Relaxed surfaces of Ca3V2O8 (R-3c)

Miller indices refer to the conventional cell with roughly a = 18.2 Å, c = 10.8 Å. A slab's termination, or an adsorbate's site, needn't be the most stable one. Unless it was free, the lattice is the bulk crystal's, which may come from another functional.

A (11-20) slab (36 Ca, 96 O and 24 V atoms), relaxed in r2SCAN with the first 86 atoms held:
156
Lattice="10.8351 0 0 3.6117 10.509 0 0 0 33.5526" pbc="T T F"
O 3.127 4.86 12.028
O 5.902 5.649 12.028
Ca 3.612 2.627 12.226
Ca 9.029 2.627 12.226
Ca 5.418 7.882 12.226
Ca 10.835 7.882 12.226
O 4.097 0.394 12.424
O 4.933 10.115 12.424
O 8.05 4.496 13.107
O 11.815 6.013 13.107
O 10.958 3.381 13.2
O 8.906 7.128 13.2
Ca 6.32 0.642 13.372
O 5.541 3.094 13.365
V 6.338 4.624 13.368
V 2.691 5.885 13.368
O 3.489 7.415 13.365
Ca 13.544 9.867 13.372
O 8.544 1.339 14.061
O 11.32 9.17 14.061
O 2.632 2.456 14.285
O 6.397 8.053 14.285
Ca 2.709 0 14.483
V 0.921 2.618 14.526
V 8.108 7.891 14.526
Ca 9.932 5.254 14.598
O 0.485 0.945 14.744
O 8.544 9.564 14.744
O 3.138 5.235 14.841
O 5.891 5.274 14.841
O 6.397 1.698 15.598
V 8.108 1.988 15.618
V 11.756 8.521 15.618
O 13.467 8.811 15.598
Ca 4.515 3.368 15.687
Ca 4.515 7.141 15.687
O 8.556 3.588 15.792
O 11.308 3.569 15.825
O 8.556 6.94 15.825
O 11.308 6.921 15.792
O 3.489 1.22 16.611
O 5.541 9.289 16.611
Ca 0 0 16.776
Ca 5.418 0 16.776
O 8.906 1.22 16.942
O 10.958 9.289 16.942
O 5.891 3.569 17.727
O 3.138 6.94 17.727
O 3.138 3.588 17.761
O 5.891 6.921 17.761
V 2.691 1.988 17.934
Ca 9.932 3.368 17.865
Ca 9.932 7.141 17.865
V 6.338 8.521 17.934
O 0.98 1.698 17.954
O 8.05 8.811 17.954
O 8.556 5.235 18.712
O 11.308 5.274 18.712
O 5.902 0.945 18.809
O 13.962 9.564 18.809
V 6.338 2.618 19.027
Ca 4.515 5.254 18.954
V 13.526 7.891 19.027
Ca 8.126 0 19.069
O 8.05 2.456 19.268
O 11.815 8.053 19.268
O 3.127 1.339 19.492
O 5.902 9.17 19.492
Ca 0.903 0.642 20.18
O 10.958 3.094 20.187
V 11.756 4.624 20.185
V 8.108 5.885 20.185
O 8.906 7.415 20.187
Ca 8.126 9.867 20.18
O 5.541 3.381 20.352
O 2.632 4.496 20.445
O 6.397 6.013 20.445
O 3.489 7.128 20.352
O 9.514 0.394 21.129
O 10.35 10.115 21.129
Ca 3.612 2.627 21.327
Ca 9.029 2.627 21.327
Ca 5.418 7.882 21.327
Ca 10.835 7.882 21.327
O 8.544 4.86 21.525
O 11.32 5.649 21.525
O 9.339 3.455 7.373
Ca 8.056 5.104 7.638
O 10.057 6.274 7.572
O 6.604 1.723 8.545
O 13.261 8.72 8.514
O 10.191 8.869 8.564
V 10.119 2.965 8.778
O 11.83 3.297 8.773
O 7.899 7.057 8.827
V 9.689 7.307 8.807
O 9.79 1.35 8.942
Ca 2.656 1.839 9.072
Ca 6.317 8.69 9.11
O 6.661 4.422 9.402
Ca 11.72 10.383 9.444
O 4.096 0.022 9.608
O 2.372 6.154 9.636
O 4.944 10.466 9.634
V 6.24 2.738 9.774
V 2.789 7.809 9.824
O 4.47 2.934 10.03
O 4.577 7.593 10.072
O 9.549 3.873 10.22
Ca 4.481 5.273 10.2
O 10.186 6.651 10.386
Ca 11.715 4.765 10.751
Ca 8.11 5.822 11.043
V 0.815 0.607 11.12
O 12.785 8.567 11.131
V 8.204 9.914 11.105
O 1.671 2.096 11.156
O 7.008 2.102 11.159
O 7.38 8.406 11.159
O 9.898 9.815 11.355
O 9.983 0.715 11.494
O 4.565 0.715 22.059
O 4.481 9.815 22.198
V 6.233 0.607 22.432
O 1.59 2.102 22.394
O 7.089 2.096 22.397
O 12.798 8.406 22.393
O 7.368 8.567 22.422
V 13.622 9.914 22.447
Ca 2.692 5.822 22.509
Ca 6.297 4.765 22.802
O 4.769 6.651 23.167
O 4.132 3.873 23.332
Ca 9.898 5.273 23.353
O 9.888 2.934 23.523
O 9.995 7.593 23.48
V 8.207 7.809 23.728
V 11.658 2.738 23.778
O 9.514 0.022 23.945
O 7.79 6.154 23.917
O 10.362 10.466 23.919
Ca 6.303 10.383 24.109
O 12.078 4.422 24.151
Ca 11.734 8.69 24.442
Ca 8.074 1.839 24.481
O 4.372 1.35 24.611
O 2.482 7.057 24.725
V 4.272 7.307 24.745
V 4.701 2.965 24.774
O 6.412 3.297 24.78
O 1.186 1.723 25.008
O 7.844 8.72 25.039
O 4.773 8.869 24.989
Ca 2.639 5.104 25.914
O 4.64 6.274 25.981
O 3.921 3.455 26.18

A (10-10) slab (36 Ca, 96 O and 24 V atoms), relaxed in r2SCAN with the first 76 atoms held:
156
Lattice="10.8351 0 0 0 18.202 0 0 0 28.1719" pbc="T T F"
Ca 0 0 11.819
Ca 5.418 0 11.819
Ca 8.126 2.293 11.819
Ca 2.709 6.923 11.819
O 6.75 7.166 11.839
O 9.503 7.166 11.8
O 1.332 11.036 11.839
O 4.085 11.036 11.8
Ca 8.126 11.279 11.819
Ca 2.709 15.909 11.819
O 6.739 4.353 12.213
O 1.321 13.849 12.213
V 9.95 5.693 12.45
V 4.532 12.509 12.45
Ca 4.515 3.404 12.461
Ca 9.932 14.798 12.461
O 0.826 5.432 12.578
O 6.244 12.77 12.578
O 10.35 2.033 12.764
O 4.933 16.169 12.764
O 7.346 0.165 13.04
O 1.929 18.037 13.04
O 2.291 2.716 13.159
O 7.708 15.487 13.159
O 4.438 1.178 13.517
O 1.332 8.117 13.486
O 4.085 8.15 13.505
O 6.75 10.085 13.486
O 9.503 10.052 13.505
O 9.855 17.024 13.517
O 3.735 5.525 13.693
Ca 8.126 8.012 13.705
Ca 2.709 10.19 13.705
O 9.152 12.677 13.693
V 2.727 1.158 13.807
V 8.144 17.044 13.807
O 9.152 5.69 13.979
O 3.735 12.512 13.979
O 8.203 2.491 14.275
O 2.786 15.711 14.275
V 9.914 2.25 14.437
Ca 1.806 4.551 14.446
Ca 7.223 4.551 14.446
Ca 1.806 13.652 14.446
Ca 7.223 13.652 14.446
V 4.497 15.952 14.437
V 4.532 6.851 14.456
V 9.95 11.351 14.456
O 6.244 6.61 14.618
O 0.826 11.592 14.618
O 5.294 3.411 14.914
O 10.712 14.791 14.914
V 0.885 7.943 15.086
V 6.303 10.259 15.086
Ca 6.32 1.089 15.187
O 10.712 3.576 15.2
O 5.294 14.626 15.2
Ca 0.903 17.113 15.187
O 2.279 0.984 15.407
O 10.362 0.951 15.388
O 10.009 7.923 15.376
O 4.591 10.279 15.376
O 7.697 17.218 15.407
O 4.944 17.251 15.388
O 1.321 6.385 15.734
O 6.739 11.817 15.734
O 7.1 8.936 15.853
O 1.683 9.266 15.853
O 4.097 7.068 16.128
O 9.514 11.134 16.128
O 2.786 3.669 16.315
O 8.203 14.533 16.315
V 4.497 3.408 16.443
Ca 9.932 5.697 16.432
Ca 4.515 12.505 16.432
V 9.914 14.794 16.443
O 2.233 6.22 7.766
O 7.651 11.982 7.766
O 6.083 0.87 8.205
O 2.977 1.21 8.196
O 8.394 16.992 8.196
O 0.666 17.332 8.205
O 5.64 3.561 8.516
O 0.222 14.641 8.516
Ca 9.843 0.643 8.582
Ca 4.426 17.559 8.582
O 10.402 6.617 8.855
O 4.984 11.585 8.855
O 8.287 2.538 9.037
Ca 3.67 4.629 8.97
Ca 9.087 13.573 8.97
O 2.87 15.664 9.037
V 6.504 2.239 9.067
V 1.307 6.662 9.078
V 6.724 11.54 9.078
V 1.087 15.963 9.067
Ca 9.088 4.713 9.163
Ca 3.67 13.489 9.163
O 7.306 5.85 9.696
O 1.888 12.352 9.696
V 2.546 1.352 9.78
V 7.964 16.85 9.78
O 2.013 8.088 9.864
O 7.431 10.115 9.864
O 0.791 1.439 10.032
O 6.208 16.763 10.032
O 1.746 5.373 10.137
Ca 8.265 7.908 10.082
Ca 2.848 10.294 10.082
O 7.164 12.829 10.137
O 3.095 2.867 10.394
O 8.513 15.335 10.394
O 3.403 0.024 10.512
O 8.82 18.178 10.512
O 6.102 1.96 10.752
O 4.66 5.579 10.827
O 10.077 12.623 10.827
O 0.684 16.242 10.752
V 6.358 5.701 11.157
V 0.94 12.501 11.157
O 9.547 4.374 11.33
O 4.13 13.828 11.33
Ca 0.933 3.414 11.434
Ca 6.35 14.788 11.434
O 7.835 4.985 16.614
O 2.418 13.217 16.614
O 7.664 2.115 16.829
O 2.246 16.087 16.829
O 4.787 1.901 17.006
Ca 0.795 2.311 16.963
Ca 6.213 15.891 16.963
O 10.205 16.301 17.006
Ca 6.235 6.559 17.22
Ca 0.818 11.643 17.22
Ca 3.633 9.061 17.33
Ca 9.05 9.141 17.33
O 4.89 4.731 17.477
O 10.308 13.471 17.477
V 8.228 3.488 17.648
Ca 2.81 5.796 17.552
Ca 8.228 12.406 17.552
V 2.81 14.714 17.648
O 10.023 3.604 17.715
O 4.606 14.598 17.715
O 10.141 7.256 18.093
O 4.724 10.946 18.093
O 2.194 7.67 18.431
O 5.619 8.379 18.353
O 0.201 9.823 18.353
O 7.611 10.532 18.431
V 0.564 8.185 18.927
V 5.982 10.017 18.927
O 7.547 3.653 19.085
O 2.129 14.549 19.085
O 0.394 8.065 20.504
O 5.812 10.137 20.504

A (02-21) slab (36 Ca, 96 O and 24 V atoms), relaxed in r2SCAN with the first 82 atoms held:
156
Lattice="12.7521 0 0 -0.2385 12.7498 0 0 0 29.9034" pbc="T T F"
V 3.05 6.321 11.747
Ca 3.089 0.038 11.765
Ca 9.428 6.332 11.765
V 9.32 12.708 11.783
O 5.532 0.398 12.259
O 11.846 5.856 12.262
O 6.964 6.86 12.293
O 0.532 12.13 12.303
O 7.346 2.616 12.601
O 0.941 3.721 12.559
O 5.064 9.037 12.602
O 11.421 9.955 12.562
O 3.84 5.269 12.779
O 2.242 7.39 12.833
O 10.289 1.047 12.92
O 8.539 11.602 12.879
Ca -0.02 1.534 13.29
V 12.627 4.738 13.348
Ca 6.12 11.096 13.346
V 12.495 11.078 13.334
V 6.262 1.515 13.369
Ca 9.445 3.127 13.358
Ca 6.158 4.719 13.426
V 6.156 7.925 13.383
Ca 12.531 7.908 13.371
Ca 2.949 9.502 13.358
Ca 9.326 9.502 13.358
O 8.601 5.206 13.796
O 10.112 7.401 13.837
O 2.298 0.984 13.938
O 3.657 11.614 13.884
O 11.543 3.638 14.115
O 0.835 9.966 14.114
O 5.197 2.532 14.158
O 7.23 9.048 14.155
O 5.367 6.873 14.414
O 11.687 12.143 14.423
O 7.043 0.398 14.454
O 0.606 5.855 14.458
V 9.331 6.295 14.934
Ca 3.049 6.216 14.952
V 2.849 12.683 14.97
Ca 9.223 12.671 14.952
O 8.94 2.33 15.449
O 3.363 8.665 15.446
O 2.434 3.886 15.49
O 9.797 10.218 15.48
O 0.295 1.982 15.748
O 6.772 4.137 15.746
O 12.009 8.359 15.789
O 5.546 10.521 15.788
O 10.415 5.506 16.02
O 8.265 7.064 15.966
O 4.162 0.684 16.107
O 1.757 11.881 16.066
V 1.397 3.077 16.521
Ca 4.603 3.135 16.477
V 7.809 3.09 16.534
Ca 12.514 6.253 16.545
Ca 1.296 9.453 16.533
Ca 6.018 12.628 16.545
Ca 12.394 12.628 16.545
Ca 10.979 3.053 16.557
V 4.466 9.416 16.556
Ca 7.672 9.371 16.613
V 10.877 9.43 16.569
O 10.518 0.626 17.024
O 8.113 11.823 16.983
O 4.01 5.443 17.124
O 1.86 7.001 17.071
O 6.729 1.986 17.302
O 0.266 4.148 17.301
O 5.503 8.37 17.345
O 11.98 10.525 17.342
O 2.478 2.289 17.61
O 8.912 3.842 17.644
O 9.841 8.621 17.601
O 3.335 10.176 17.641
Ca 9.226 6.291 18.139
Ca 2.813 12.586 18.139
V 9.188 12.574 18.121
V 2.944 6.212 18.156
O 11.049 6.451 8.059
O 9.452 8.679 8.386
V 9.819 7.146 8.935
O 3.937 3.897 9.012
O 7.869 11.005 9.04
O 10.148 2.558 9.137
O 2.353 8.914 9.107
O 6.008 2.007 9.361
O 6.408 8.553 9.413
O 0.206 10.616 9.475
O 12.319 4.302 9.592
O 8.514 6.104 9.598
Ca 6.493 12.671 9.818
Ca -0.06 6.523 9.878
Ca 6.272 6.35 10.028
Ca 10.796 9.893 10.012
V 4.82 3.044 10.092
V 7.384 9.805 10.085
Ca 8.067 3.035 10.163
Ca 4.373 9.23 10.212
V 1.375 9.689 10.217
V 11.164 3.222 10.262
Ca 1.617 3.425 10.327
O 10.704 7.546 10.404
O 1.913 5.601 10.704
O 8.435 0.824 10.824
O 4.234 7.077 10.779
O 3.546 2.126 10.916
O 5.911 4.197 10.911
O 6.13 10.741 10.929
O 10.428 11.95 10.858
O 12.219 2.109 11.042
O 0.51 8.495 11.107
O 8.614 9.278 11.178
O 2.661 10.526 11.23
O 9.913 3.961 11.338
O 5.267 12.097 18.765
O 12.554 0.607 18.922
O 11.469 6.481 18.96
O 7.127 9.889 19.031
O 11.292 3.008 19.088
O 5.038 3.335 19.13
O 0.64 8.667 19.077
O 8.553 0.884 19.217
O 2.278 5.02 19.309
O 9.894 11.52 19.266
O 6.871 5.726 19.426
O 3.593 7.311 19.443
Ca 5.836 7.845 19.427
O 1.476 11.329 19.377
Ca 0.026 4.667 19.542
Ca 6.287 1.34 19.587
Ca 12.044 10.756 19.628
Ca 2.812 2.803 19.781
Ca 9.213 2.935 19.799
Ca 2.773 9.523 19.808
V 6.046 10.921 19.822
V 12.081 1.748 20.044
V 12.356 7.657 19.98
V 5.976 4.41 20.135
O 3.049 0.677 20.388
O 4.969 9.765 20.472
O 0.639 2.731 20.629
O 7.121 3.258 20.742
O 11.373 8.733 20.772
V 1.717 12.127 20.929
O 10.675 1.41 21.045
O 0.587 6.624 20.986
O 6.837 11.946 20.967
Ca 9.026 12.411 21.101
Ca 2.822 6.127 21.169
O 4.839 5.024 21.253
O 0.129 12.409 21.415
O 2.435 10.865 21.74

A (01-12) slab (36 Ca, 96 O and 24 V atoms), relaxed in r2SCAN with the first 76 atoms held:
156
Lattice="11.1123 0 0 0 18.202 0 0 0 27.9854" pbc="T T F"
Ca 6.46 10.19 11.713
Ca 0.903 17.113 11.713
V 6.55 1.158 11.762
V 0.993 7.943 11.762
O 8.209 0.984 11.859
O 2.653 8.117 11.859
O 1.417 11.592 11.97
O 6.974 15.711 11.97
O 9.408 13.454 12.284
O 3.852 13.849 12.284
O 4.21 11.036 12.395
O 9.766 16.267 12.395
O 8.903 3.669 12.633
O 3.347 5.432 12.633
O 0.558 3.576 12.679
O 6.114 5.525 12.679
O 6.385 12.512 12.772
O 0.829 14.791 12.772
O 0.266 0.951 12.949
O 5.823 8.15 12.949
Ca 4.696 3.404 13.016
Ca 10.252 5.697 13.016
V 4.679 12.509 13.029
V 10.236 14.794 13.029
O 5.719 1.178 13.287
O 0.163 7.923 13.287
O 10.403 11.134 13.51
O 4.847 16.169 13.51
V 1.014 11.351 13.641
V 6.571 15.952 13.641
Ca 3.795 0 13.661
V 1.02 2.25 13.681
V 6.576 6.851 13.681
Ca 9.351 9.101 13.661
O 2.744 2.033 13.812
O 8.3 7.068 13.812
O 7.427 10.279 14.036
O 1.871 17.024 14.036
V 8.467 3.408 14.293
V 2.911 5.693 14.293
Ca 8.451 12.505 14.307
Ca 2.895 14.798 14.307
O 1.768 10.052 14.373
O 7.324 17.251 14.373
O 6.762 3.411 14.55
O 1.206 5.69 14.55
O 1.476 12.677 14.644
O 7.032 14.626 14.644
O 4.244 12.77 14.689
O 9.8 14.533 14.689
O 8.937 1.935 14.928
O 3.381 7.166 14.928
O 3.739 4.353 15.039
O 9.295 4.748 15.039
O 0.617 2.491 15.352
O 6.173 6.61 15.352
O 4.938 10.085 15.463
O 10.494 17.218 15.463
Ca 6.687 1.089 15.61
Ca 1.131 8.012 15.61
V 6.597 10.259 15.56
V 1.041 17.044 15.56
O 4.323 0.165 15.882
O 9.879 8.936 15.882
Ca 2.915 2.293 16.223
Ca 0.137 4.551 16.223
Ca 5.693 4.551 16.223
Ca 8.471 6.808 16.223
Ca 2.915 11.279 16.223
O 7.068 11.817 16.183
Ca 0.137 13.652 16.223
Ca 5.693 13.652 16.223
O 1.512 15.487 16.183
Ca 8.471 16.024 16.223
O 9.874 11.817 16.263
O 4.318 15.487 16.263
O 5.138 12.591 7.686
O 10.694 14.713 7.686
O 3.231 1.029 8.951
O 8.787 8.072 8.951
V 4.983 12.705 9.267
V 10.539 14.598 9.267
O 3.351 12.19 9.755
O 10.932 12.956 9.825
O 5.376 14.347 9.825
O 8.907 15.113 9.755
O 6.257 11.767 10.07
O 0.701 15.536 10.07
O 0.894 1.228 10.393
V 2.658 1.182 10.43
O 6.45 7.873 10.393
V 8.214 7.919 10.43
O 0.551 9.246 10.768
Ca 2.758 10.337 10.773
Ca 1.847 13.608 10.805
Ca 7.403 13.695 10.805
Ca 8.314 16.966 10.773
O 6.107 18.057 10.768
Ca 10.335 11.18 11.011
Ca 4.779 16.123 11.011
O 3.242 2.707 11.128
Ca 1.917 4.446 11.137
Ca 7.473 4.655 11.137
O 8.798 6.394 11.128
O 6.248 2.755 11.18
O 0.692 6.346 11.18
O 8.63 9.397 11.404
O 3.074 17.906 11.404
Ca 10.171 2.037 11.492
Ca 4.615 7.064 11.492
O 1.512 0.099 16.654
Ca 10.242 1.005 16.742
Ca 4.685 8.096 16.742
O 7.068 9.002 16.654
V 10.351 10.286 16.886
V 4.795 17.017 16.886
O 0.914 10.298 17.009
O 6.47 17.005 17.009
O 4.882 2.612 17.315
O 10.438 6.489 17.315
O 8.058 1.645 17.421
O 7.642 4.437 17.352
O 2.086 4.664 17.352
O 2.502 7.456 17.421
O 4.131 12.854 17.735
O 9.687 14.45 17.735
O 10.29 3.14 17.914
O 4.734 5.961 17.914
O 4.176 10.096 18.001
O 9.732 17.207 18.001
V 8.512 3.132 18.123
V 2.956 5.969 18.123
Ca 8.461 12.378 18.117
Ca 2.905 14.926 18.117
O 9.511 10.442 18.37
O 3.955 16.861 18.37
O 2.415 2.274 18.678
O 7.972 6.827 18.678
V 4.814 11.474 18.795
V 10.37 15.829 18.795
O 6.593 11.34 18.925
O 1.036 15.963 18.925
V 4.201 2.419 18.959
V 9.758 6.682 18.959
Ca 7.845 9.124 18.97
Ca 2.289 18.179 18.97
Ca 0.937 4.075 19.363
Ca 6.493 5.026 19.363
O 4.427 0.935 19.629
O 9.983 8.166 19.629
O 7.98 3.288 19.676
O 2.424 5.813 19.676
O 4.737 3.677 19.92
O 10.293 5.424 19.92
O 4.175 11.634 20.253
O 9.731 15.669 20.253
